Relaxed structures from a DFT study of the aqueous cleavage of the Si-O bond of Si(OH)3-OH by HF2⁻; no further explicit waters

They can include metastable forms and fragments. Learned potentials proposed many of the starting structures.

The reactants' complex (2 F, 5 H, 4 O and 1 Si atoms, charge -1, singlet), relaxed in B3LYP-D4 in a continuum of water:
12
pbc="F F F"
O 0.235 -1.168 -0.655
Si 0.841 0.342 -0.562
O 0.044 1.24 0.541
O 2.448 0.34 -0.232
O 0.846 1.045 -2.046
F -2.124 0.27 1.665
F -1.751 -1.856 0.926
H -0.5 -1.47 -0.061
H -0.789 0.915 0.97
H 2.728 0.031 0.642
H -0.001 1.121 -2.51
H -1.979 -0.81 1.322

The products' complex (2 F, 5 H, 4 O and 1 Si atoms, charge -1, singlet), relaxed in B3LYP-D4 in a continuum of water:
12
pbc="F F F"
O 2.114 0.802 0.409
Si 0.8 -0.12 -0.082
O 0.901 -1.081 -1.454
O -0.639 -0.052 0.794
O -3.01 1.006 -0.083
F 1.341 -1.454 0.913
F 0.255 1.172 -1.034
H 2.697 0.331 1.021
H 1.206 -1.979 -1.263
H -0.713 -0.732 1.479
H -2.142 0.636 0.209
H -2.81 1.471 -0.909

An intermediate (2 F, 5 H, 4 O and 1 Si atoms, charge -1, singlet), relaxed in B3LYP-D4 in a continuum of water:
12
pbc="F F F"
O -1.183 -0.219 1.536
Si -0.439 -0.209 0.028
O 0.884 0.777 0.693
O -0.711 1.024 -1.078
O 0.634 -1.448 -0.344
F -1.768 -1.13 -0.649
F 2.639 1.662 -0.681
H -1.999 -0.739 1.551
H 1.281 0.403 1.493
H -1.423 0.82 -1.699
H 0.202 -2.212 -0.753
H 1.883 1.272 -0.097
